Relaxed point defects in MgLiSnNaSe4 (P21)

Each is one defect in a periodic cell, named by the atoms that it adds and removes. Nearby atoms may have rearranged, and its site needn't be the most stable one. Unless it was free, the lattice is the bulk crystal's, which may come from another functional.

Li in place of one Sn atom (Li7Mg6Na6Se24Sn5, charge -3), relaxed in r2SCAN+rVV10:
48
Lattice="0.0234 -6.8317 7.0969 -9.0639 -6.8317 -0.0573 9.0405 -6.8317 -7.0396" pbc="T T T"
Sn 6.825 -6.821 -5.911
Se 2.192 -10.72 -5.802
Se -0.059 -14.322 -4.758
Mg -0.13 -10.351 -4.76
Li 4.52 -10.025 -4.731
Se 4.786 -7.485 -4.621
Li 4.618 -14.067 -2.646
Se 3.994 -11.394 -2.606
Se 0.155 -18.012 -2.39
Mg -0.044 -6.894 -2.365
Mg -0.103 -13.582 -2.276
Se -0.171 -10.977 -2.211
Se -4.512 -10.944 -2.18
Li 4.64 -6.648 -2.228
Na 6.532 -10.433 -1.807
Se 2.296 -7.768 -1.661
Se 2.185 -14.531 -1.596
Sn 2.171 -10.297 -1.328
Se -2.22 -6.874 -1.288
Sn 2.178 -17.059 -1.208
Se -2.262 -14.385 -1.197
Sn 2.371 -3.296 -1.201
Na -2.272 -3.966 -0.904
Na -2.924 -9.334 -0.283
Se -2.231 -17.929 1.117
Na 2.411 -13.827 1.123
Se 2.242 -10.953 1.133
Na 2.334 -6.943 1.114
Se -6.89 -10.893 1.158
Sn -2.28 -13.694 1.275
Na -6.352 -6.762 1.299
Li -2.187 -6.583 1.309
Se -2.271 -11.226 1.748
Se -2.295 -4.139 1.937
Se -4.065 -7.973 2.106
Se -0.074 -7.696 2.222
Se -4.346 -14.667 2.268
Se -0.094 -14.596 2.268
Mg 0.055 -10.165 2.309
Mg -0.032 -3.303 2.305
Li 4.622 -10.398 2.421
Li -4.712 -10.239 2.486
Li -4.401 -13.661 4.635
Mg 0.05 -6.996 4.602
Se 0.362 -11.103 4.709
Se -4.779 -11.105 4.847
Se -6.755 -14.438 5.648
Se -2.164 -7.689 5.849

Li in place of one Sn atom (Li7Mg6Na6Se24Sn5, charge -2, atomic moments summing to 0.6 μB), relaxed in r2SCAN+rVV10:
48
Lattice="0.0234 -6.8317 7.0969 -9.0639 -6.8317 -0.0573 9.0405 -6.8317 -7.0396" pbc="T T T"
Se 2.23 -10.75 -5.825
Sn 6.8 -6.792 -5.828
Se -0.025 -14.267 -4.766
Mg -0.096 -10.379 -4.777
Li 4.533 -9.981 -4.733
Se 4.739 -7.462 -4.588
Se 3.977 -11.353 -2.59
Li 4.659 -13.953 -2.472
Mg -0.072 -6.917 -2.413
Mg -0.093 -13.582 -2.27
Se 0.322 -4.303 -2.317
Se -4.51 -10.97 -2.207
Se -0.175 -10.97 -2.211
Li 4.591 -6.679 -2.181
Na 6.555 -10.477 -1.785
Se 2.213 -14.542 -1.637
Se 2.23 -7.731 -1.563
Se -2.266 -6.892 -1.352
Sn 2.149 -10.264 -1.301
Sn 2.203 -17.072 -1.226
Se -2.264 -14.432 -1.248
Sn 2.396 -3.32 -1.209
Na -2.284 -3.884 -0.94
Na -2.637 -9.503 -0.527
Se -2.23 -17.909 1.139
Na 2.398 -13.768 1.091
Li -2.21 -6.392 1.086
Sn -2.327 -13.784 1.219
Se 2.22 -10.883 1.175
Se -6.809 -10.793 1.201
Na 2.066 -6.911 1.223
Na -6.202 -6.777 1.276
Se -2.247 -11.31 1.646
Se -2.265 -4.069 1.903
Se -4.445 -14.654 2.19
Se -0.116 -14.616 2.227
Se -3.728 -7.976 2.272
Mg -0.002 -3.233 2.302
Li 4.623 -10.373 2.416
Mg 0.007 -10.305 2.364
Se -0.509 -7.832 2.373
Li -4.52 -10.329 2.474
Li -4.433 -13.675 4.549
Se -8.856 -11.195 4.611
Mg -0.024 -6.984 4.726
Se -4.756 -11.129 4.834
Se -6.757 -14.457 5.602
Se -2.2 -7.668 5.937

Mg in place of one Se atom (Li6Mg7Na6Se23Sn6, charge +2), relaxed in r2SCAN+rVV10:
48
Lattice="0.0234 -6.8317 7.0969 -9.0639 -6.8317 -0.0573 9.0405 -6.8317 -7.0396" pbc="T T T"
Se 2.039 -11.144 -6.091
Sn 6.276 -6.961 -5.371
Se -2.263 -11.249 -4.923
Li 4.237 -11.55 -4.808
Mg 0.049 -10.185 -4.841
Se -0.405 -14.749 -4.513
Mg 6.827 -9.433 -3.149
Se 4.08 -4.334 -2.709
Se -0.034 -17.829 -2.42
Se 0.418 -11.042 -2.439
Se 4.632 -10.789 -2.391
Mg -0.124 -6.734 -2.341
Mg 0.154 -13.6 -2.23
Li 4.591 -13.521 -2.183
Na -2.409 -10.293 -1.771
Li 4.592 -6.571 -1.816
Se 2.274 -7.494 -1.714
Sn 2.142 -3.341 -1.514
Sn 2.216 -16.948 -1.302
Se -2.15 -14.31 -1.27
Sn 2.427 -9.986 -1.32
Se -2.334 -7.372 -1.212
Se 2.312 -14.414 -1.14
Se 6.744 -14.062 -0.883
Na 6.772 -11.156 -0.494
Se -6.692 -10.761 0.906
Na -6.961 -7.298 0.994
Se -2.192 -10.989 1.076
Se 2.375 -10.584 1.132
Sn -2.225 -13.522 1.219
Na 2.377 -6.87 1.178
Sn -2.32 -6.715 1.224
Se -2.266 -4.124 1.452
Na 2.597 -13.451 1.715
Mg 0 -10.17 2.117
Li -4.459 -10.002 2.123
Mg 0.18 -3.616 2.116
Se -0.08 -14.416 2.3
Li 4.619 -9.979 2.253
Se -4.239 -14.356 2.363
Se -0.205 -7.547 2.354
Se -4.426 -7.392 2.392
Se -4.943 -11.031 4.415
Se -0.071 -10.975 4.606
Li -4.528 -13.493 4.744
Mg -0.141 -6.821 4.857
Se -6.849 -14.482 5.281
Na -2.613 -10.075 5.766

Mg in place of one Se atom (Li6Mg7Na6Se23Sn6, charge +3, atomic moments summing to 0.6 μB), relaxed in r2SCAN+rVV10:
48
Lattice="0.0234 -6.8317 7.0969 -9.0639 -6.8317 -0.0573 9.0405 -6.8317 -7.0396" pbc="T T T"
Se 1.976 -11.29 -6.138
Sn 6.763 -6.807 -5.507
Li 4.177 -11.578 -4.837
Mg 0.13 -10.19 -4.813
Se -0.264 -14.788 -4.465
Mg 6.834 -9.473 -3.179
Se 4.081 -4.397 -2.729
Se -0.056 -17.821 -2.416
Se 0.37 -11.042 -2.408
Se 4.578 -10.764 -2.432
Mg -0.149 -6.727 -2.326
Li 4.479 -13.447 -2.157
Mg 0.181 -13.592 -2.124
Se 2.262 -7.479 -1.752
Na -2.461 -10.231 -1.723
Li 4.587 -6.559 -1.681
Sn 2.136 -3.376 -1.557
Sn 2.211 -16.967 -1.281
Se -2.145 -14.364 -1.283
Sn 2.389 -9.961 -1.332
Se -2.359 -7.33 -1.185
Se 2.313 -14.439 -1.023
Se 6.737 -14.036 -0.93
Na 6.681 -10.976 -0.521
Se -6.675 -10.766 0.872
Na -6.828 -7.453 0.934
Se -2.213 -11.015 1.072
Se 2.323 -10.552 1.116
Sn -2.223 -13.546 1.216
Na 2.386 -6.908 1.158
Sn -2.343 -6.682 1.248
Se -2.285 -4.074 1.453
Na 2.522 -13.357 1.831
Mg -0.042 -10.133 2.104
Li -4.442 -10.017 2.123
Mg 0.192 -3.763 2.098
Se -2.249 -18.005 2.153
Se -0.099 -14.443 2.323
Li 4.504 -9.99 2.258
Se -4.233 -14.387 2.356
Se -0.21 -7.495 2.352
Se -4.404 -7.403 2.458
Se -4.982 -11.042 4.393
Se -0.085 -10.974 4.578
Li -4.518 -13.491 4.728
Mg -0.074 -6.79 4.85
Se -6.813 -14.522 5.219
Na -2.633 -10.128 5.74

Mg in place of one Sn atom (Li6Mg7Na6Se24Sn5, charge -2), relaxed in r2SCAN+rVV10:
48
Lattice="0.0234 -6.8317 7.0969 -9.0639 -6.8317 -0.0573 9.0405 -6.8317 -7.0396" pbc="T T T"
Sn 6.835 -6.85 -5.861
Se 2.21 -10.78 -5.823
Mg -0.076 -10.317 -4.766
Se -0.047 -14.389 -4.743
Li 4.545 -10.099 -4.73
Se 4.808 -7.594 -4.608
Li 4.543 -13.916 -2.461
Se 4.072 -11.333 -2.534
Mg -0.046 -6.848 -2.354
Se 0.062 -17.951 -2.347
Mg -0.078 -13.615 -2.278
Se -4.656 -11.008 -2.307
Li 4.608 -6.69 -2.26
Se -0.098 -11.002 -2.239
Se 2.277 -7.73 -1.649
Se 2.185 -14.527 -1.505
Na 6.497 -10.366 -1.432
Sn 2.203 -10.254 -1.309
Se -2.243 -7.029 -1.261
Sn 2.165 -17.061 -1.212
Se -2.272 -14.318 -1.196
Sn 2.313 -3.298 -1.211
Na -2.373 -3.893 -1.1
Na -2.553 -9.766 -0.829
Na 2.41 -6.899 1.103
Na 2.435 -13.76 1.209
Se -6.852 -10.869 1.155
Se 2.243 -10.887 1.154
Se -2.235 -17.958 1.291
Sn -2.262 -13.645 1.268
Na -6.395 -6.834 1.289
Mg -2.198 -6.662 1.29
Se -2.263 -11.151 1.663
Se -2.264 -4.157 1.705
Se -4.303 -14.627 2.294
Se -0.093 -14.553 2.29
Mg 0.044 -10.138 2.305
Se -4.094 -7.893 2.293
Se -0.011 -7.635 2.261
Mg -0.019 -3.355 2.305
Li 4.57 -10.339 2.377
Li -4.649 -10.235 2.405
Li -4.469 -13.707 4.666
Se -4.868 -11.165 4.734
Se 0.276 -11.071 4.706
Mg 0.013 -6.925 4.674
Se -6.782 -14.442 5.641
Se -2.2 -7.623 5.865

Mg in place of one Sn atom (Li6Mg7Na6Se24Sn5, charge -1, atomic moments summing to 0.6 μB), relaxed in r2SCAN+rVV10:
48
Lattice="0.0234 -6.8317 7.0969 -9.0639 -6.8317 -0.0573 9.0405 -6.8317 -7.0396" pbc="T T T"
Se 2.219 -10.803 -5.875
Sn 6.799 -6.808 -5.832
Mg -0.069 -10.286 -4.814
Li 4.496 -10.071 -4.794
Se -0.108 -14.41 -4.713
Se 4.78 -7.58 -4.6
Se 4.075 -11.326 -2.593
Se 0.098 -17.967 -2.359
Li 4.58 -13.867 -2.318
Mg -0.109 -13.602 -2.26
Se -4.665 -11.019 -2.327
Se -0.076 -11 -2.298
Mg -0.05 -6.851 -2.336
Li 4.583 -6.698 -2.249
Se 2.269 -7.734 -1.645
Se 2.18 -14.5 -1.541
Na 6.516 -10.367 -1.474
Sn 2.208 -10.259 -1.338
Sn 2.182 -17.03 -1.248
Se -2.297 -14.317 -1.183
Se -2.262 -7.055 -1.227
Sn 2.319 -3.301 -1.234
Na -2.335 -3.882 -1.074
Na -2.486 -9.843 -0.955
Se -6.915 -10.894 1.126
Se 2.271 -10.891 1.121
Na 2.38 -6.95 1.112
Na 2.412 -13.756 1.19
Se -2.243 -17.925 1.268
Sn -2.294 -13.643 1.27
Mg -2.085 -6.687 1.281
Na -6.489 -6.879 1.417
Se -2.252 -11.129 1.619
Se -2.314 -4.217 1.747
Li -4.704 -10.33 2.229
Se -4.323 -14.587 2.34
Se -0.116 -14.52 2.297
Mg 0.078 -10.2 2.29
Mg -0.06 -3.362 2.316
Li 4.573 -10.307 2.367
Se -4.007 -7.922 2.418
Se -0.011 -7.692 2.361
Li -4.464 -13.609 4.674
Se 0.274 -11.073 4.707
Se -4.795 -11.011 4.661
Mg 0.053 -6.932 4.766
Se -6.734 -14.428 5.728
Se -2.168 -7.644 5.912

Sn in place of one Se atom (Li6Mg6Na6Se23Sn7, charge -2), relaxed in r2SCAN+rVV10:
48
Lattice="0.0234 -6.8317 7.0969 -9.0639 -6.8317 -0.0573 9.0405 -6.8317 -7.0396" pbc="T T T"
Se 2.297 -10.582 -5.785
Sn 6.871 -6.722 -5.799
Sn 0.333 -14.29 -5.237
Mg -0.075 -10.595 -4.793
Se 4.745 -7.648 -4.766
Li 4.574 -10.105 -4.659
Mg -0.035 -13.731 -2.542
Li 4.345 -13.638 -2.549
Se 4.109 -11.105 -2.39
Se 4.222 -4.488 -2.42
Se 0.29 -17.981 -2.298
Li 4.576 -7.001 -2.346
Mg -0.085 -6.86 -2.304
Se -0.041 -11.087 -2.236
Se 0.025 -4.261 -2.212
Se 2.2 -7.657 -1.495
Se 2.201 -14.379 -1.406
Se 6.582 -13.928 -1.326
Na 6.668 -10.537 -1.316
Sn 2.291 -16.875 -1.157
Se -2.207 -14.393 -1.245
Na -2.573 -10.297 -1.167
Sn 2.121 -10.182 -1.245
Sn 2.292 -3.499 -1.201
Se -2.254 -7.45 -1.116
Na -6.169 -6.404 0.47
Sn -2.199 -13.735 1.208
Se -6.731 -11.091 1.162
Na 2.353 -13.646 1.326
Se 2.207 -10.742 1.253
Na 2.327 -7.155 1.295
Se -2.383 -17.783 1.411
Sn -2.305 -6.82 1.376
Se -2.219 -11.19 1.515
Se -2.187 -4.301 1.711
Se -4.455 -7.814 2.172
Mg 0.154 -3.345 2.333
Se -0.128 -14.642 2.397
Se -4.245 -14.494 2.402
Li -4.53 -10.372 2.437
Mg -0.022 -10.271 2.415
Li 4.505 -10.177 2.434
Se -0.2 -7.7 2.528
Li -4.358 -13.584 4.705
Se -4.66 -11.057 4.927
Se -6.698 -14.711 5.147
Mg -0.023 -6.907 5.101
Na -2.353 -9.914 6.204

Sn in place of one Se atom (Li6Mg6Na6Se23Sn7, charge -1, atomic moments summing to 0.5 μB), relaxed in r2SCAN+rVV10:
48
Lattice="0.0234 -6.8317 7.0969 -9.0639 -6.8317 -0.0573 9.0405 -6.8317 -7.0396" pbc="T T T"
Se 2.249 -10.617 -5.746
Sn 6.994 -6.683 -5.744
Sn 0.517 -14.337 -5.225
Mg -0.095 -10.232 -4.764
Se 4.874 -7.673 -4.771
Li 4.545 -10.115 -4.64
Li 4.427 -13.645 -2.457
Mg -0.065 -13.909 -2.439
Se -0.016 -11.22 -2.361
Se 4.121 -11.133 -2.387
Li 4.533 -7.035 -2.372
Se 4.151 -4.515 -2.428
Mg -0.111 -6.796 -2.275
Se 0.214 -17.973 -2.172
Se 2.153 -7.729 -1.568
Se 2.224 -14.415 -1.404
Na -2.549 -10.327 -1.311
Sn 2.092 -10.257 -1.276
Se -2.274 -14.436 -1.236
Se 6.68 -13.961 -1.236
Na 6.588 -10.572 -1.184
Sn 2.247 -3.477 -1.216
Sn 2.289 -16.906 -1.116
Se -2.275 -7.46 -1.127
Na -5.977 -6.362 0.424
Sn -2.256 -13.662 1.185
Se -6.797 -10.983 1.181
Se 2.165 -10.797 1.216
Na 2.365 -7.048 1.189
Na 2.465 -13.665 1.328
Se -2.281 -11.123 1.426
Sn -2.269 -6.819 1.355
Se -2.353 -17.78 1.539
Se -2.202 -4.297 1.697
Se -4.391 -7.769 2.248
Se -4.266 -14.513 2.37
Se -0.123 -14.446 2.371
Li -4.544 -10.34 2.437
Mg -0.057 -10.292 2.372
Li 4.437 -10.201 2.407
Se -0.139 -7.698 2.437
Mg 0.096 -3.427 2.502
Li -4.37 -13.622 4.668
Se -4.704 -11.115 4.927
Se -0.003 -11.041 4.874
Mg -0.006 -6.91 4.943
Se -6.706 -14.681 5.194
Na -2.421 -9.958 6.18

Sn in place of one Na atom (Li6Mg6Na5Se24Sn7, charge +3), loosely relaxed in r2SCAN+rVV10:
48
Lattice="0.0234 -6.8317 7.0969 -9.0639 -6.8317 -0.0573 9.0405 -6.8317 -7.0396" pbc="T T T"
Se 2.192 -11.069 -5.944
Sn 6.836 -6.696 -5.886
Se 0.131 -14.478 -4.782
Li 4.465 -10.267 -4.7
Mg -0.072 -10.199 -4.707
Se 5.209 -7.846 -4.433
Se 4.258 -4.173 -2.452
Se 4.229 -11.205 -2.415
Se -0.002 -17.805 -2.339
Se 0.112 -11.065 -2.318
Mg -0.035 -6.838 -2.332
Li 4.424 -13.69 -2.236
Li 4.631 -6.665 -2.223
Mg 0.146 -13.627 -2.124
Se 2.306 -7.632 -1.681
Sn 2.237 -17.055 -1.387
Sn 2.278 -10.145 -1.318
Se -2.3 -7.508 -1.266
Se -2.183 -14.072 -1.202
Na 6.491 -10.056 -1.228
Sn 2.224 -3.574 -1.228
Se 2.298 -14.564 -1.115
Na -2.414 -10.441 -1.1
Sn -6.722 -6.83 1.043
Se -6.848 -11.06 1.138
Na 2.47 -7.193 1.137
Sn -2.293 -6.713 1.101
Se 2.27 -10.676 1.169
Sn -2.179 -13.602 1.288
Se -2.222 -17.872 1.402
Se -2.33 -4.236 1.489
Na 2.719 -13.523 1.656
Se -2.279 -11.092 1.674
Li -4.656 -10.356 2.184
Se -4.572 -7.695 2.203
Mg 0.02 -3.544 2.242
Se 0.02 -14.463 2.306
Mg 0.022 -10.25 2.257
Li 4.534 -10.243 2.254
Se -0.265 -7.647 2.343
Se -4.149 -14.638 2.374
Se -4.819 -11.166 4.559
Li -4.469 -13.67 4.653
Se 0.086 -11.042 4.735
Mg -0.106 -6.718 4.747
Se -6.852 -14.504 5.698
Na -2.462 -10.319 5.833
Se -2.245 -7.47 5.859

Sn in place of one Na atom (Li6Mg6Na5Se24Sn7, charge +1), relaxed in r2SCAN+rVV10:
48
Lattice="0.0234 -6.8317 7.0969 -9.0639 -6.8317 -0.0573 9.0405 -6.8317 -7.0396" pbc="T T T"
Se 2.201 -11.097 -5.984
Sn 6.581 -6.782 -5.81
Mg -0.022 -10.37 -4.813
Li 4.456 -10.303 -4.78
Se -0.319 -14.452 -4.74
Se 4.64 -7.779 -4.641
Se 4.18 -11.201 -2.452
Mg 0.052 -6.836 -2.384
Se 4.243 -4.241 -2.373
Se -0.009 -17.867 -2.324
Mg -0.056 -13.662 -2.257
Li 4.536 -13.681 -2.308
Se 0.084 -11.072 -2.331
Li 4.524 -6.777 -2.322
Se 2.236 -14.575 -1.569
Se 2.271 -7.645 -1.465
Sn 2.217 -17.097 -1.328
Sn 2.249 -10.175 -1.277
Sn 2.237 -3.356 -1.253
Se -2.293 -14.222 -1.19
Na -2.428 -10.302 -1.168
Na 6.488 -10.249 -1.167
Se -2.149 -7.424 -1.217
Na 2.419 -13.633 1.123
Se 2.293 -10.818 1.175
Se -6.795 -10.624 1.197
Sn -2.027 -6.741 1.216
Na 2.587 -6.72 1.224
Sn -2.192 -13.642 1.28
Sn -6.608 -7.167 1.337
Se -2.239 -4.233 1.443
Se -2.314 -17.932 1.492
Se -2.157 -11.116 1.56
Se -0.021 -14.584 2.287
Li -4.44 -10.263 2.275
Mg 0.103 -10.194 2.293
Mg -0.034 -3.378 2.328
Se -4.191 -14.545 2.44
Li 4.501 -10.19 2.353
Se -4 -7.749 2.371
Se 0.092 -7.591 2.402
Se -4.846 -11.202 4.565
Li -4.409 -13.661 4.782
Se 0.127 -11.04 4.753
Mg -0.071 -6.777 4.85
Se -6.799 -14.423 5.644
Na -2.473 -10.335 5.8
Se -2.293 -7.469 5.887

Sn in place of one Na atom (Li6Mg6Na5Se24Sn7, charge +2, atomic moments summing to 0.7 μB), loosely relaxed in r2SCAN+rVV10:
48
Lattice="0.0234 -6.8317 7.0969 -9.0639 -6.8317 -0.0573 9.0405 -6.8317 -7.0396" pbc="T T T"
Se 2.196 -11.134 -5.968
Sn 6.686 -6.745 -5.856
Mg -0.03 -10.316 -4.763
Se -0.162 -14.456 -4.737
Li 4.452 -10.321 -4.749
Se 4.877 -7.823 -4.558
Se 4.204 -11.195 -2.425
Mg 0.041 -6.854 -2.37
Se 4.273 -4.203 -2.366
Se -0.032 -17.846 -2.316
Li 4.499 -13.677 -2.287
Se 0.108 -11.053 -2.307
Li 4.551 -6.726 -2.29
Mg 0.035 -13.63 -2.186
Se 2.292 -7.631 -1.494
Sn 2.217 -17.115 -1.354
Se 2.271 -14.594 -1.411
Sn 2.275 -10.156 -1.261
Se -2.2 -7.454 -1.256
Sn 2.23 -3.422 -1.257
Se -2.249 -14.135 -1.201
Na 6.473 -10.135 -1.167
Na -2.401 -10.35 -1.102
Sn -2.146 -6.725 1.15
Se 2.302 -10.805 1.191
Se -6.816 -10.637 1.192
Sn -6.697 -7.065 1.161
Na 2.537 -6.769 1.224
Sn -2.183 -13.63 1.284
Na 2.561 -13.635 1.291
Se -2.286 -4.231 1.447
Se -2.274 -17.912 1.462
Se -2.189 -11.111 1.635
Se 0.005 -14.552 2.285
Li -4.496 -10.293 2.262
Mg 0.095 -10.227 2.283
Li 4.514 -10.221 2.34
Se -4.253 -7.705 2.273
Mg -0.042 -3.442 2.312
Se -4.19 -14.583 2.384
Se -0.06 -7.614 2.354
Se -4.851 -11.232 4.554
Li -4.415 -13.704 4.722
Se 0.119 -11.057 4.748
Mg -0.118 -6.753 4.783
Se -6.84 -14.444 5.613
Na -2.469 -10.373 5.79
Se -2.282 -7.501 5.867

Sn in place of one Li atom (Li5Mg6Na6Se24Sn7, charge +3), loosely relaxed in r2SCAN+rVV10:
48
Lattice="0.0234 -6.8317 7.0969 -9.0639 -6.8317 -0.0573 9.0405 -6.8317 -7.0396" pbc="T T T"
Se 2.367 -11.023 -5.909
Sn 6.924 -6.808 -5.749
Se -0.098 -14.603 -4.687
Mg 0.07 -10.21 -4.724
Sn 4.51 -10.205 -4.682
Se 4.747 -7.666 -4.573
Se 4.11 -4.417 -2.478
Mg 0.07 -13.711 -2.251
Li 4.559 -13.654 -2.272
Se 0.171 -11.113 -2.341
Se 4.335 -11.053 -2.285
Mg -0.097 -6.784 -2.332
Se 0.052 -17.873 -2.18
Li 4.617 -6.811 -2.021
Se 2.25 -7.579 -1.647
Sn 2.343 -17.026 -1.384
Se 2.337 -14.511 -1.381
Na -2.509 -10.45 -1.343
Sn 2.15 -3.411 -1.322
Se -2.173 -14.215 -1.196
Sn 2.146 -10.033 -1.22
Se -2.289 -7.538 -1.232
Se 6.77 -14.167 -1.099
Na 6.708 -10.187 -0.814
Se -6.905 -10.821 1.102
Na -6.616 -7.305 1.064
Se 2.326 -10.653 1.2
Sn -2.346 -6.962 1.203
Na 2.484 -6.857 1.181
Sn -2.186 -13.549 1.26
Na 2.366 -13.477 1.291
Se -2.375 -4.26 1.264
Se -2.215 -11.024 1.457
Se -2.221 -18.01 1.783
Li -4.586 -10.302 2.155
Se -4.187 -14.517 2.333
Se -0.044 -14.487 2.331
Mg 0.027 -10.126 2.267
Se -0.125 -7.492 2.316
Li 4.54 -10.139 2.416
Mg -0.028 -3.526 2.393
Se -4.271 -7.775 2.497
Se -4.853 -11.287 4.485
Li -4.487 -13.774 4.716
Se 0.008 -11.042 4.688
Mg -0.007 -6.824 4.824
Se -6.8 -14.561 5.393
Na -2.54 -10.144 5.498

Sn in place of one Li atom (Li5Mg6Na6Se24Sn7, charge +1), relaxed in r2SCAN+rVV10:
48
Lattice="0.0234 -6.8317 7.0969 -9.0639 -6.8317 -0.0573 9.0405 -6.8317 -7.0396" pbc="T T T"
Se 1.752 -11.101 -6.016
Sn 6.814 -6.87 -5.74
Sn 4.512 -10.798 -4.914
Se -0.079 -14.449 -4.691
Mg -0.252 -10.199 -4.742
Se 4.849 -7.983 -4.606
Se 4.202 -4.402 -2.5
Se -0.021 -17.871 -2.404
Se 0.07 -11.036 -2.319
Li 4.538 -6.894 -2.28
Mg -0.032 -6.844 -2.329
Li 4.551 -13.674 -2.184
Mg -0.016 -13.625 -2.235
Se 4.27 -11.133 -2.165
Se 2.237 -14.511 -1.439
Se 2.235 -7.623 -1.444
Sn 2.116 -17.036 -1.268
Sn 2.276 -3.378 -1.334
Se -2.266 -14.159 -1.158
Na -2.537 -10.434 -1.198
Sn 2.163 -10.126 -1.194
Se -2.238 -7.545 -1.241
Na 6.662 -10.19 -0.972
Na -6.644 -7.142 0.997
Se -6.595 -10.657 1.11
Se -1.801 -4.242 1.135
Se 2.213 -10.901 1.204
Sn -2.058 -6.775 1.151
Na 2.514 -13.742 1.306
Sn -2.271 -13.533 1.306
Na 2.533 -6.71 1.303
Se -2.449 -18.031 1.636
Se -2.275 -11.008 1.592
Se -0.09 -14.459 2.306
Mg 0.037 -10.248 2.325
Li 4.377 -10.185 2.336
Mg 0.251 -3.354 2.298
Se -4.206 -14.563 2.446
Li -4.483 -9.921 2.404
Se -0.01 -7.655 2.358
Se -4.174 -7.336 2.378
Se -4.922 -11.121 4.626
Li -4.444 -13.607 4.761
Se 0.119 -11.093 4.759
Mg -0.002 -6.802 4.806
Se -6.761 -14.528 5.345
Na -2.456 -10.23 5.596
Se -2.221 -7.407 5.922

Sn in place of one Li atom (Li5Mg6Na6Se24Sn7, charge +2, atomic moments summing to 0.7 μB), relaxed in r2SCAN+rVV10:
48
Lattice="0.0234 -6.8317 7.0969 -9.0639 -6.8317 -0.0573 9.0405 -6.8317 -7.0396" pbc="T T T"
Se 2.057 -11.098 -6.001
Sn 6.831 -6.894 -5.733
Se -0.084 -14.476 -4.669
Sn 4.547 -10.723 -4.717
Mg -0.084 -10.25 -4.747
Se 4.8 -7.978 -4.605
Se 4.172 -4.443 -2.488
Mg -0.043 -6.882 -2.353
Se -0.01 -17.86 -2.308
Se 0.132 -11.048 -2.316
Li 4.575 -13.721 -2.169
Mg 0.013 -13.635 -2.215
Li 4.538 -6.911 -2.231
Se 4.316 -11.139 -2.078
Se 2.275 -14.5 -1.411
Se 2.234 -7.609 -1.444
Sn 2.226 -3.397 -1.374
Sn 2.214 -17.021 -1.331
Se -2.269 -7.569 -1.271
Se -2.249 -14.117 -1.168
Na -2.525 -10.492 -1.24
Sn 2.161 -10.092 -1.139
Na 6.701 -10.114 -0.875
Na -6.705 -7.269 0.915
Se -6.717 -10.626 1.088
Sn -2.139 -6.806 1.113
Se -2.01 -4.217 1.151
Na 2.471 -13.667 1.325
Sn -2.259 -13.53 1.306
Se 2.251 -10.835 1.256
Na 2.535 -6.688 1.318
Se -2.276 -10.998 1.579
Se -2.335 -18.061 1.69
Se -0.078 -14.501 2.284
Mg 0.022 -10.219 2.328
Li -4.541 -9.874 2.291
Se -0.076 -7.605 2.334
Mg 0.136 -3.38 2.344
Se -4.197 -14.569 2.422
Li 4.464 -10.191 2.374
Se -4.275 -7.2 2.354
Se -4.917 -11.136 4.467
Li -4.45 -13.619 4.732
Se 0.073 -11.127 4.745
Mg -0.025 -6.797 4.798
Se -6.781 -14.554 5.244
Na -2.491 -10.248 5.521
Se -2.221 -7.441 5.937

Li in place of one Mg atom (Li13Mg11Na12Se48Sn12, charge -1), relaxed in r2SCAN+rVV10:
96
Lattice="9.0873 -6.8317 7.1541 9.0873 6.8317 7.1541 -9.017 -6.8317 14.1364" pbc="T T T"
Se -0.07 -0.827 2.341
Se 4.269 2.521 4.698
Li 4.588 0.023 4.81
Se 2.284 -0.832 5.592
Sn 2.282 -3.357 5.839
Se 6.834 -0.572 5.985
Na 6.605 3.392 5.967
Na 6.649 -3.454 6.069
Se 2.28 -4.008 8.299
Na 2.522 -0.023 8.314
Sn 6.841 -6.725 8.463
Sn 6.891 0.057 8.457
Se -2.216 -4.246 8.606
Se 6.838 2.59 8.685
Se 6.851 -4.247 8.781
Mg 0.059 -3.403 9.398
Li 9.129 -3.399 9.425
Se -0.028 -0.8 9.446
Li 4.546 -3.404 9.457
Se 9.02 -0.825 9.497
Mg 9.116 3.416 9.461
Se 4.871 -0.896 9.562
Se -4.799 -4.313 11.696
Se 4.27 -4.317 11.803
Se 4.264 2.501 11.798
Mg 0.029 -6.815 11.903
Li 4.614 -6.821 11.903
Mg 9.113 -6.771 11.928
Se 0.116 -4.213 11.864
Se 9.202 -4.208 11.855
Li 4.609 0.001 11.9
Mg 9.11 -0.008 11.912
Se 13.378 2.532 11.883
Se 9.206 2.602 11.923
Li 13.678 0.022 11.985
Se 2.302 -7.658 12.7
Se 2.299 -0.829 12.704
Se 11.373 -0.841 12.749
Sn 2.291 -3.359 12.942
Se -2.195 -7.412 13.016
Na -2.451 -3.459 12.968
Na 6.698 -3.466 12.977
Sn 11.327 -3.383 12.953
Na 6.648 3.37 13.013
Se 6.883 -7.42 13.056
Se 6.875 -0.581 13.062
Se 15.932 -0.575 13.154
Na 2.548 -6.871 15.444
Na -6.551 -6.789 15.381
Se 2.299 -3.998 15.402
Se 11.376 -3.992 15.434
Na 2.55 -0.033 15.444
Sn -2.185 -6.768 15.476
Sn 6.895 -6.77 15.505
Na 11.623 -0.056 15.474
Sn 6.893 0.055 15.514
Se -2.186 -4.238 15.708
Se 6.873 -4.241 15.75
Mg 0.079 -10.224 16.531
Li 4.566 -10.226 16.532
Se -0.013 -7.62 16.549
Mg 0.077 -3.393 16.519
Li 4.571 -3.403 16.543
Mg 9.159 -3.407 16.532
Se -4.175 -7.73 16.6
Li 13.623 -3.418 16.608
Se -0.006 -0.79 16.558
Se 9.059 -0.803 16.601
Se 4.924 -7.73 16.67
Se 4.919 -0.907 16.675
Se 13.964 -0.936 16.741
Se 4.292 -4.31 18.881
Se 0.154 -11.036 18.973
Mg 0.045 -6.827 19.026
Li 4.635 -6.81 19.007
Se 0.142 -4.217 18.972
Se 9.204 -4.213 19.002
Li 4.631 0.028 19.007
Mg 9.116 -6.814 19.058
Se 2.336 -7.663 19.754
Se 2.329 -0.827 19.794
Sn 2.315 -3.355 20.047
Sn 2.338 -10.196 20.08
Na 6.656 -3.453 20.126
Sn 11.373 -3.357 20.086
Se 6.895 -7.414 20.176
Se 2.337 -10.777 22.509
Na 2.527 -6.928 22.522
Se 2.34 -4.025 22.493
Se 11.383 -3.993 22.543
Sn 6.908 -6.765 22.636
Se 6.901 -4.234 22.859
Li 4.584 -10.231 23.643
Li 4.595 -3.404 23.668
Se 4.931 -7.727 23.775
Mg 9.13 -6.797 26.182
